Relaxed structures from a DFT study of these cases:
- an O vacancy with added 2 H near the interface of amorphous Al2O3 on amorphous In3GaZn2O8
- an O vacancy near the interface of amorphous Al2O3 on amorphous In3GaZn2O8

They can include metastable forms and reference structures, such as a clean host or a free molecule. Learned potentials proposed many of the starting structures, and made any amorphous part.

A periodic cell (Al52Ga10H2In30O157Zn20, charge +1, net moment 1 μB), relaxed in r2SCAN:
271
Lattice="11 0 0 0 11 0 0 0 26.1985" pbc="T T T"
O 0.288 10.03 0.215
In 8.163 3.543 0.342
O 7.59 9.544 0.287
O 5.411 7.144 0.384
In 2.495 3.712 0.716
Zn 3.563 0.314 0.782
O 9.206 5.12 1.034
Ga 5.661 5.28 1.045
O 5.956 3.208 1.141
In 3.401 7.451 1.141
O 1.266 7.703 1.143
In 9.421 9.03 1.105
Zn 7.51 0.42 1.206
O 3.792 5.22 1.427
In 0.069 5.969 1.444
O 8.983 2.104 1.633
Zn 10.907 2.289 1.664
O 3.233 9.657 1.75
O 3.243 2.007 1.917
Zn 1.294 9.75 1.99
O 0.911 3.889 2.239
O 5.943 0.137 2.391
O 9.447 7.423 2.406
O 0.796 0.73 2.62
O 8.849 10.502 2.562
O 6.481 5.724 2.692
Zn 8.414 5.691 2.725
In 5.307 2.087 2.79
O 3.921 7.252 3.17
Zn 4.136 5.189 3.442
Ga 2.299 1.492 3.487
Zn 8.834 2.718 3.502
O 0.572 6.45 3.605
O 0.216 9.368 3.643
In 4.241 9.428 3.599
Ga 10.24 10.983 3.703
O 7.144 1.967 3.957
O 9.406 4.485 4.001
Ga 10.2 7.668 4.13
O 4.728 3.522 4.175
O 6.129 8.919 4.202
In 7.207 10.7 4.197
O 3.59 0.377 4.259
In 0.624 4.373 4.323
Zn 2.301 7.083 4.332
O 10.031 1.558 4.588
In 6.412 6.896 4.6
O 2.638 5.246 4.806
O 1.768 2.551 4.894
O 8.54 7.141 5.017
O 2.934 8.693 5.232
Zn 1.17 9.449 5.399
O 8.957 10.211 5.452
In 6.302 2.905 5.627
O 6.847 5.012 5.669
O 10.857 8.052 5.909
O 6.372 0.48 6.024
Zn 4.322 0.498 6.061
In 8.954 4.988 6.074
In 3.126 3.895 6.221
O 0.1 4.824 6.306
O 5.132 6.921 6.276
In 9.139 1.09 6.47
Zn 1.19 1.565 6.54
O 4.513 2.374 6.605
O 8.119 2.978 6.761
In 8.912 8.417 6.847
O 1.193 10.635 6.866
Zn 0.393 6.536 7.106
In 3.878 8.252 7.151
Zn 5.863 5.484 7.327
O 10.622 1.962 7.529
O 4.301 10.303 7.631
O 2.122 2.825 7.748
O 9.37 6.423 7.665
O 1.786 7.746 7.895
O 7.187 8.75 7.963
In 6.434 10.759 8.042
O 4.17 4.707 8.077
Ga 0.939 9.462 8.235
O 8.367 0.557 8.384
In 4.004 2.537 8.702
O 10.177 9.153 8.801
O 5.951 1.704 8.932
In 7.785 2.779 8.866
O 6.833 4.828 8.921
In 0.377 3.02 9.098
Zn 8.647 5.597 9.261
O 4.385 8.021 9.256
O 9.452 3.855 9.735
Zn 2.287 7.499 9.842
In 6.572 8.129 9.886
O 1.817 9.653 9.858
In 3.95 10.115 9.877
O 3.242 1.093 10.022
In 4.821 5.211 10.049
In 9.265 0.063 10.185
O 6.084 10.173 10.245
Ga 10.168 8.04 10.346
O 10.832 1.366 10.428
O 1.816 3.717 10.412
O 8.513 7.19 10.431
O 0.54 6.895 10.643
Zn 1.467 0.43 10.67
O 4.636 3.256 10.722
Zn 5.973 1.711 10.936
O 7.964 1.686 10.904
O 3.214 6.304 11.08
O 6.031 6.474 11.178
Ga 3.002 2.708 11.546
O 9.877 9.494 11.544
In 1.444 5.294 11.849
In 9.283 2.954 11.859
O 3.769 9.512 12.002
Zn 7.882 6.388 12.161
O 2.12 1.24 12.337
In 4.511 7.465 12.31
O 10.82 4.077 12.505
Zn 5.615 10.324 12.618
O 5.31 1.199 12.664
O 8.003 4.543 12.696
O 6.295 8.538 12.703
O 2.895 4.037 12.834
O 10.057 1.419 13.331
Ga 9.981 8.911 13.303
Ga 0.875 1.419 13.626
O 8.757 7.506 13.562
In 2.52 9.508 13.654
O 0.691 8.382 13.754
O 3.432 7.561 14.029
O 1.026 5.649 14.091
Ga 5.902 1.949 14.197
Al 0.052 4.224 14.22
O 5.613 3.816 14.25
Al 7.377 4.155 14.271
Zn 3.782 4.419 14.386
O 7.703 2.402 14.497
In 7.213 8.584 14.559
O 6.432 10.528 14.625
O 1.351 10.944 14.625
O 1.035 2.87 14.743
O 9.438 9.891 14.821
Al 0.851 7.101 14.97
In 9.188 1.063 15.206
O 9.683 4.43 15.35
O 7.353 5.545 15.468
Al 3.686 7.653 15.849
O 3.144 9.41 15.76
O 5.273 1.55 15.947
O 4.078 5.78 15.894
O 10.3 7.251 15.883
O 5.698 7.651 15.924
Al 9.041 6.003 15.99
Al 6.208 0.069 16.263
O 3.066 3.547 16.298
O 1.988 6.934 16.282
Al 9.831 8.946 16.306
Al 1.875 10.53 16.305
Al 5.776 5.846 16.391
Al 1.333 2.642 16.49
O 8.148 8.389 16.624
O 10.505 2.023 16.692
Al 2.454 5.238 16.735
O 7.891 0.371 16.784
O 2.152 1.155 16.903
Al 4.572 2.848 16.954
O 0.331 9.71 16.972
O 0.775 4.326 17.08
Al 9.873 3.627 17.163
O 5.733 4.179 17.229
O 5.565 9.851 17.343
Al 6.569 8.285 17.445
O 8.998 5.241 17.646
O 8.108 2.923 17.651
O 3.973 7.764 17.911
Al 7.315 4.474 17.968
O 6.662 6.372 18.004
O 2.608 10.265 18.226
Al 7.952 1.288 18.284
Al 4.137 9.457 18.3
O 4.23 2.049 18.468
O 2.637 5.348 18.511
Al 2.579 1.153 18.738
Al 0.898 9.607 18.699
O 1.492 2.596 18.854
Al 1.167 4.387 19.037
O 6.505 0.708 19.142
O 10.23 3.496 19.064
Al 2.872 6.997 19.054
O 1.439 8.001 19.245
O 6.851 8.599 19.199
O 9.335 0.9 19.32
O 10.2 9.054 19.311
Al 10.896 1.87 19.444
O 0.081 5.77 19.43
O 0.789 0.231 19.538
H 7.622 4.568 19.601
Al 9.461 5.051 19.568
Al 7.184 6.938 19.68
Al 10.75 7.434 19.93
Al 5.082 1.579 19.962
O 8.884 6.732 20.038
O 4.562 9.608 20.027
Al 6.343 10.055 20.218
Al 9.462 10.365 20.216
O 3.337 0.983 20.46
O 3.576 6.76 20.698
O 1.782 4.373 20.945
O 6.069 6.213 20.876
O 5.944 2.921 20.964
O 7.942 10.24 21.022
O 0.351 1.953 21.243
Al 0.907 0.243 21.42
O 5.594 0.429 21.389
O 9.322 4.61 21.447
Al 3.78 10.493 21.445
O 2.041 9.886 21.511
Al 5.905 4.591 21.584
H 9.046 5.533 21.629
O 0.272 7.406 21.629
Al 2.888 5.505 21.702
O 10.381 10.42 21.697
Al 4.967 7.476 21.776
O 6.203 8.729 21.904
Al 1.274 3.129 22.084
Al 6.447 1.716 22.298
O 4.245 4.529 22.331
Al 1.757 8.275 22.403
O 3.613 8.447 22.616
Al 7.536 9.579 22.6
Al 0.269 5.943 22.747
O 8.119 2.203 22.771
O 7.078 4.793 22.938
Al 8.666 3.937 23.019
O 2 6.374 22.952
O 2.589 2.431 23.088
O 0.447 4.141 23.258
O 3.937 10.975 23.269
O 0.914 0.405 23.41
O 8.958 8.947 23.418
Al 10.45 10.031 23.398
O 9.716 6.069 23.529
O 5.117 6.699 23.541
O 6.983 0.034 23.591
Al 4.014 3.315 23.605
O 5.504 2.373 23.674
O 0.726 8.816 23.85
Al 2.548 0.812 23.886
Al 8.302 1.196 24.271
Al 6.498 5.862 24.257
Al 4.103 8.005 24.255
Al 9.17 7.457 24.387
Al 5.328 10.854 24.385
O 9.755 0.269 24.584
O 9.267 3.58 24.646
O 5.34 9.156 24.841
O 7.486 7.206 24.854
Al 0 3.825 24.982
O 3.933 3.398 25.347
O 2.764 8.012 25.348
Al 0.433 0.577 25.401
O 2.24 0.57 25.559
O 7.368 1.781 25.634
O 6.439 4.708 25.565
Al 0.961 8.39 25.633
Al 5.584 2.526 25.65
O 5.009 0.816 25.795
O 10.22 7.731 25.752
O 0.321 2.297 25.863
O 0.983 4.933 25.925
Al 6.516 8.327 25.892

A periodic cell (Al52Ga10H2In30O157Zn20), relaxed in r2SCAN:
271
Lattice="11 0 0 0 11 0 0 0 26.1985" pbc="T T T"
O 0.289 10.038 0.186
O 5.359 7.157 0.324
O 7.599 9.545 0.29
In 8.127 3.555 0.372
In 2.483 3.697 0.709
Zn 3.602 0.312 0.769
O 9.207 5.14 0.952
Ga 5.633 5.284 1.013
O 5.935 3.224 1.115
In 3.368 7.444 1.149
O 1.247 7.718 1.142
In 9.427 9.037 1.126
Zn 7.524 0.435 1.169
O 3.773 5.222 1.413
In 0.076 5.957 1.456
O 8.976 2.101 1.612
Zn 10.904 2.27 1.687
O 3.235 9.652 1.725
O 3.236 1.999 1.899
Zn 1.294 9.767 1.987
O 0.9 3.879 2.243
O 5.946 0.161 2.331
O 9.448 7.408 2.396
O 0.795 0.714 2.624
O 6.484 5.746 2.632
O 8.852 10.517 2.554
Zn 8.412 5.691 2.679
In 5.299 2.095 2.769
O 3.914 7.246 3.167
Zn 4.128 5.193 3.434
Ga 2.3 1.483 3.481
Zn 8.831 2.719 3.494
O 0.573 6.441 3.599
O 0.207 9.354 3.63
In 4.229 9.42 3.593
Ga 10.217 10.962 3.748
O 7.137 1.972 3.937
O 9.394 4.498 3.965
Ga 10.202 7.657 4.126
O 6.138 8.921 4.14
O 3.612 0.381 4.237
O 4.729 3.53 4.156
In 7.196 10.711 4.165
In 0.619 4.358 4.323
Zn 2.296 7.08 4.346
O 10.041 1.582 4.572
In 6.414 6.903 4.574
O 2.631 5.242 4.798
O 1.779 2.544 4.89
O 8.539 7.153 5.012
O 2.934 8.696 5.227
Zn 1.168 9.449 5.389
O 8.981 10.235 5.408
In 6.299 2.91 5.612
O 6.839 5.018 5.642
O 10.862 8.049 5.904
Zn 4.326 0.497 6.05
O 6.379 0.476 6.007
In 8.944 5.003 6.053
In 3.131 3.899 6.217
O 0.084 4.821 6.296
O 5.147 6.946 6.265
In 9.138 1.11 6.456
Zn 1.201 1.559 6.538
O 4.515 2.373 6.595
O 8.119 2.994 6.747
In 8.917 8.426 6.841
O 1.206 10.631 6.86
Zn 0.389 6.531 7.108
In 3.878 8.256 7.153
Zn 5.868 5.5 7.31
O 10.631 1.945 7.53
O 4.303 10.312 7.632
O 2.123 2.832 7.743
O 9.369 6.431 7.656
O 1.783 7.744 7.899
O 7.194 8.769 7.961
In 6.434 10.772 8.037
O 4.177 4.713 8.062
Ga 0.94 9.462 8.232
O 8.365 0.575 8.37
In 4.006 2.544 8.694
O 10.177 9.161 8.802
O 5.949 1.712 8.928
In 7.785 2.791 8.855
O 6.835 4.838 8.908
In 0.377 3.032 9.085
Zn 8.648 5.609 9.253
O 4.385 8.027 9.259
O 9.458 3.868 9.728
Zn 2.293 7.5 9.841
In 6.578 8.138 9.88
O 1.813 9.666 9.858
In 3.944 10.127 9.87
O 3.233 1.111 10.024
In 4.832 5.224 10.033
In 9.26 0.068 10.174
Ga 10.175 8.049 10.349
O 6.077 10.181 10.264
O 10.817 1.39 10.438
O 1.814 3.722 10.409
O 8.523 7.194 10.435
Zn 1.451 0.442 10.664
O 4.638 3.271 10.718
O 0.551 6.906 10.658
Zn 5.98 1.741 10.935
O 7.963 1.699 10.9
O 3.22 6.301 11.082
O 6.04 6.476 11.181
Ga 3.002 2.706 11.533
O 9.892 9.502 11.55
In 9.301 2.962 11.839
In 1.451 5.295 11.846
O 3.767 9.508 11.995
Zn 7.886 6.387 12.159
O 2.116 1.244 12.334
In 4.517 7.465 12.304
O 10.826 4.092 12.513
Zn 5.627 10.332 12.565
O 5.304 1.205 12.657
O 8.001 4.538 12.688
O 6.294 8.545 12.705
O 2.884 4.024 12.838
O 10.059 1.443 13.34
Ga 9.98 8.911 13.302
Ga 0.879 1.425 13.627
O 8.754 7.507 13.571
In 2.514 9.491 13.636
O 0.686 8.367 13.765
O 3.437 7.552 14.028
O 1.047 5.632 14.132
Ga 5.897 1.944 14.192
Al 0.06 4.215 14.228
O 5.604 3.816 14.259
Al 7.372 4.156 14.262
Zn 3.775 4.432 14.379
O 7.691 2.406 14.506
In 7.205 8.595 14.555
O 6.432 10.542 14.622
O 1.338 10.928 14.6
O 1.031 2.858 14.769
O 9.435 9.902 14.816
Al 0.838 7.096 14.986
In 9.189 1.081 15.209
O 9.675 4.421 15.333
O 7.341 5.561 15.442
Al 3.683 7.654 15.847
O 3.145 9.411 15.751
O 5.27 1.557 15.947
O 4.072 5.779 15.904
O 10.284 7.253 15.895
O 5.686 7.653 15.936
Al 9.034 5.988 15.972
Al 6.209 0.079 16.258
O 3.058 3.553 16.321
O 1.98 6.947 16.298
Al 9.814 8.955 16.297
Al 1.868 10.524 16.27
Al 5.778 5.841 16.391
Al 1.322 2.639 16.525
O 8.13 8.423 16.622
O 10.493 2.035 16.723
Al 2.441 5.242 16.735
O 7.889 0.385 16.784
O 2.165 1.14 16.867
Al 4.582 2.866 16.945
O 0.335 9.704 16.944
O 0.759 4.346 17.084
Al 9.864 3.654 17.185
O 5.755 4.182 17.24
O 5.554 9.863 17.337
Al 6.56 8.298 17.439
O 8.99 5.249 17.62
O 8.109 2.936 17.676
O 3.934 7.781 17.91
Al 7.345 4.497 17.994
O 6.648 6.367 18.008
O 2.591 10.263 18.23
Al 7.94 1.304 18.281
Al 4.128 9.468 18.29
O 4.226 2.056 18.453
O 2.604 5.363 18.514
Al 2.592 1.154 18.696
Al 0.876 9.616 18.671
O 1.469 2.567 18.777
Al 1.141 4.37 19.03
Al 2.826 7.019 19.042
O 6.495 0.721 19.132
O 10.25 3.518 19.08
O 6.819 8.604 19.197
O 10.126 9.09 19.216
O 9.315 0.931 19.329
O 1.361 8.006 19.282
Al 10.886 1.867 19.436
O 0.742 0.199 19.534
O 0.101 5.778 19.518
H 7.678 4.537 19.666
Al 7.149 6.941 19.67
Al 9.486 5.016 19.787
Al 10.608 7.445 19.769
O 8.853 6.736 19.934
Al 5.079 1.613 19.952
O 4.55 9.627 20.016
Al 6.331 10.069 20.208
Al 9.456 10.393 20.195
O 3.302 0.999 20.431
O 3.572 6.773 20.659
O 1.804 4.257 20.878
O 6.045 6.226 20.874
O 5.895 2.946 20.957
O 7.939 10.224 21.006
O 0.362 1.911 21.225
Al 0.915 0.209 21.4
O 5.575 0.459 21.357
Al 3.792 10.546 21.407
O 9.716 4.63 21.544
O 2.063 9.849 21.503
Al 5.868 4.606 21.592
Al 2.811 5.498 21.589
O 10.774 7.53 21.604
O 10.384 10.376 21.683
Al 4.948 7.469 21.796
O 6.164 8.762 21.922
H 10.005 8.003 21.965
Al 1.284 3.076 22.079
Al 6.47 1.713 22.307
O 4.178 4.59 22.328
Al 10.946 5.707 22.479
O 1.653 6.426 22.543
Al 1.766 8.289 22.456
Al 7.514 9.626 22.61
O 8.124 2.308 22.657
O 3.564 8.33 22.69
Al 8.736 4.083 22.938
O 7.098 4.836 22.889
O 2.626 2.379 23.047
O 3.953 10.932 23.236
O 0.556 4.096 23.303
O 0.936 0.384 23.38
O 8.969 8.905 23.374
Al 10.44 10.086 23.415
O 6.981 0.115 23.524
O 5.499 2.43 23.64
Al 3.991 3.337 23.581
O 5.148 6.696 23.554
O 9.65 5.941 23.669
O 0.69 8.814 23.828
Al 2.575 0.782 23.867
Al 6.532 5.868 24.24
Al 8.495 1.548 24.255
Al 4.143 7.981 24.316
Al 5.369 10.875 24.349
Al 9.165 7.421 24.427
O 9.771 0.349 24.555
O 9.296 3.375 24.555
O 5.358 9.181 24.838
O 7.481 7.22 24.878
Al 0.018 3.818 24.981
O 3.918 3.425 25.323
O 2.734 7.957 25.322
Al 0.46 0.589 25.414
O 2.262 0.548 25.538
O 6.445 4.71 25.537
O 7.365 1.839 25.584
Al 5.584 2.556 25.604
Al 0.946 8.385 25.628
O 5.005 0.846 25.741
O 10.216 7.752 25.757
O 0.364 2.302 25.886
O 0.975 4.936 25.942
Al 6.512 8.342 25.906

A periodic cell (Al52Ga10H2In30O157Zn20), relaxed in r2SCAN:
271
Lattice="11 0 0 0 11 0 0 0 26.1985" pbc="T T T"
O 7.557 9.442 0.23
O 0.401 10.143 0.193
In 8.225 3.539 0.399
O 5.563 7.134 0.542
In 2.542 3.761 0.581
Zn 6.937 0.2 0.81
Zn 3.583 0.384 0.78
O 9.283 5.191 0.943
Ga 5.736 5.265 1.009
O 6.003 3.195 1.121
In 3.503 7.472 1.082
In 9.413 9.142 1.105
O 1.364 7.785 1.152
O 3.864 5.219 1.389
In 0.136 6.075 1.429
Zn 0.034 2.504 1.589
O 9.17 2.273 1.716
O 3.299 9.703 1.721
O 3.308 2.072 1.907
Zn 1.36 9.754 1.96
O 1.055 4.025 2.256
O 5.868 0.12 2.438
O 9.468 7.497 2.411
O 0.865 0.853 2.539
O 8.862 10.549 2.567
O 6.559 5.643 2.705
Zn 8.489 5.732 2.667
In 5.357 2.135 2.78
O 3.954 7.272 3.146
Zn 4.111 5.176 3.391
Ga 10.348 0.138 3.485
Ga 2.349 1.58 3.465
Zn 8.868 2.743 3.551
O 0.591 6.543 3.616
O 0.255 9.479 3.628
In 4.292 9.473 3.568
O 7.166 1.973 3.954
O 9.449 4.527 3.996
Ga 10.197 7.748 4.135
O 4.728 3.532 4.18
O 6.165 8.92 4.184
In 7.268 10.706 4.168
O 3.53 0.38 4.27
In 0.657 4.457 4.306
Zn 2.34 7.136 4.295
O 10.036 1.51 4.616
In 6.424 6.882 4.558
O 2.673 5.297 4.817
O 1.768 2.599 4.888
O 8.545 7.142 5.019
O 2.958 8.729 5.227
Zn 1.189 9.507 5.381
In 6.299 2.883 5.636
O 8.822 10.164 5.602
O 6.85 5.002 5.673
O 10.848 8.117 5.906
O 6.318 0.487 5.989
Zn 4.291 0.504 6.05
In 8.959 4.997 6.057
In 3.12 3.921 6.226
O 0.116 4.864 6.291
O 5.162 6.942 6.267
In 9.158 1.045 6.49
Zn 1.173 1.602 6.524
O 4.49 2.387 6.603
O 8.119 2.954 6.753
In 8.869 8.409 6.873
O 1.168 10.666 6.878
Zn 0.383 6.581 7.072
In 3.889 8.255 7.147
Zn 5.866 5.492 7.322
O 10.607 2.018 7.506
O 4.281 10.304 7.621
O 9.361 6.419 7.66
O 2.11 2.848 7.753
O 1.783 7.757 7.884
O 7.158 8.729 8.027
In 6.422 10.749 8.009
O 4.166 4.724 8.073
Ga 0.922 9.468 8.228
O 8.353 0.551 8.396
In 3.988 2.53 8.702
O 10.169 9.135 8.803
O 5.938 1.709 8.914
In 7.772 2.773 8.865
O 6.822 4.818 8.913
In 0.356 3.017 9.116
Zn 8.629 5.598 9.262
O 4.36 8.028 9.266
O 9.43 3.852 9.738
Zn 2.258 7.479 9.84
O 1.794 9.642 9.857
In 3.932 10.108 9.885
O 3.22 1.078 10.009
In 6.553 8.17 9.974
In 4.804 5.192 10.058
In 9.241 0.066 10.198
O 6.058 10.225 10.196
O 10.829 1.339 10.391
O 1.774 3.739 10.43
O 8.495 7.19 10.43
Ga 10.149 8.045 10.368
Zn 1.461 0.418 10.687
O 4.601 3.234 10.716
O 0.513 6.887 10.657
Zn 5.94 1.606 10.926
O 7.939 1.673 10.889
O 3.177 6.276 11.074
O 6.007 6.458 11.172
O 9.847 9.517 11.537
Ga 2.965 2.733 11.56
In 9.23 2.927 11.895
In 1.385 5.282 11.915
O 3.719 9.525 12.008
Zn 7.881 6.354 12.163
O 2.069 1.28 12.336
In 4.461 7.454 12.298
O 10.796 3.994 12.558
O 6.232 8.552 12.638
O 5.321 1.199 12.698
O 8.004 4.523 12.687
Zn 5.518 10.322 12.806
O 2.859 4.035 12.864
O 9.987 1.348 13.313
Ga 9.905 8.972 13.328
O 8.69 7.575 13.485
Ga 0.808 1.443 13.625
In 2.433 9.463 13.636
O 0.603 8.359 13.738
O 3.359 7.535 13.994
O 0.905 5.625 14.097
Ga 5.884 2.017 14.222
O 5.65 3.861 14.18
Al 7.467 4.197 14.332
Al 10.902 4.219 14.3
Zn 3.804 4.401 14.39
O 7.69 2.404 14.519
In 7.091 8.431 14.571
O 1.276 10.929 14.574
O 6.37 10.397 14.686
O 0.857 2.834 14.818
O 9.388 9.901 14.873
Al 0.746 7.083 14.974
In 9.148 1.064 15.248
O 9.451 4.459 15.341
O 7.269 5.721 15.312
O 3.064 9.395 15.719
O 3.995 5.75 15.849
Al 3.627 7.631 15.838
O 5.209 1.494 15.923
O 10.221 7.23 15.882
O 5.58 7.661 15.899
Al 8.867 6.074 16.127
Al 6.147 0.006 16.303
O 2.983 3.492 16.291
Al 5.721 5.793 16.325
O 1.915 6.913 16.251
Al 9.758 8.913 16.328
Al 1.794 10.507 16.252
Al 1.186 2.634 16.586
O 8.097 8.253 16.627
Al 2.365 5.189 16.676
O 7.816 0.409 16.821
O 10.315 2.079 16.793
O 2.009 1.107 16.897
Al 4.52 2.822 16.943
O 5.731 4.104 17.025
O 0.653 4.35 17.043
O 0.278 9.693 16.959
Al 9.643 3.677 17.326
O 5.541 9.784 17.431
Al 6.536 8.104 17.533
O 8.817 5.277 17.726
O 3.843 7.741 17.847
O 7.942 3.005 17.924
O 6.458 6.326 17.9
Al 7.902 1.324 18.332
Al 7.013 4.566 18.285
Al 4.092 9.379 18.33
O 2.603 10.246 18.255
O 2.533 5.307 18.44
O 4.177 2 18.462
Al 2.528 1.113 18.713
Al 0.842 9.624 18.683
O 1.431 2.587 18.77
Al 2.7 6.961 18.927
Al 1.047 4.408 19.013
O 6.45 0.679 19.149
O 10.223 3.555 19.151
O 1.345 8.027 19.221
O 6.938 8.634 19.225
O 10.144 9.111 19.315
O 9.302 0.945 19.366
O 0.015 5.837 19.417
O 0.76 0.225 19.547
Al 10.867 1.9 19.481
H 5.715 4.346 19.458
Al 9.441 5.099 19.886
Al 5.024 1.546 19.989
H 7.819 4.572 19.955
Al 10.681 7.485 19.964
O 4.594 9.302 20.128
Al 6.401 10.129 20.13
O 8.916 6.849 20.256
Al 9.49 10.428 20.261
O 3.325 0.844 20.434
Al 7.316 7.407 20.442
O 3.44 6.776 20.53
O 5.967 6.341 20.824
O 1.76 4.371 20.879
O 7.955 10.271 21.047
O 5.909 2.696 21.074
O 0.421 1.935 21.244
Al 5.915 4.547 21.16
Al 4.827 7.71 21.242
Al 0.958 0.226 21.436
O 5.538 0.23 21.377
O 2.042 9.813 21.548
Al 3.783 10.401 21.513
Al 2.908 5.504 21.606
O 9.811 4.689 21.651
O 0.152 7.438 21.67
O 10.403 10.455 21.749
O 6.512 8.441 21.839
Al 1.357 3.122 22.061
O 4.3 4.535 22.14
Al 6.479 1.535 22.353
Al 1.677 8.189 22.4
Al 0.149 5.762 22.542
O 3.76 8.401 22.526
O 8.163 2.153 22.647
Al 7.599 9.584 22.643
O 7.116 4.778 22.704
Al 8.686 3.915 22.767
O 1.965 6.384 22.802
O 2.756 2.415 22.95
O 0.704 4.1 23.318
O 3.941 10.922 23.333
O 1 0.442 23.433
Al 4.139 3.376 23.482
O 9.018 8.931 23.484
Al 10.484 10.069 23.455
O 6.919 10.998 23.524
O 5.567 2.337 23.698
Al 2.625 0.904 23.876
O 0.754 8.843 23.872
O 10.095 5.938 23.97
O 5.008 6.413 23.963
Al 6.556 5.718 24.134
Al 4.143 7.874 24.17
Al 8.638 1.624 24.299
Al 9.304 7.403 24.447
Al 5.361 10.764 24.386
O 9.276 3.421 24.466
O 9.835 0.372 24.595
O 7.581 7.071 24.763
O 5.397 9.046 24.769
Al 10.956 4.128 24.9
O 4.002 3.397 25.265
O 2.825 8.059 25.312
Al 0.511 0.73 25.391
O 6.573 4.594 25.516
O 2.327 0.801 25.572
O 7.468 1.786 25.626
Al 5.678 2.574 25.57
Al 1.028 8.465 25.633
O 0.348 2.485 25.812
O 10.257 7.859 25.849
Al 6.572 8.166 25.771
O 5.187 0.741 25.858
O 1.046 5.059 25.963
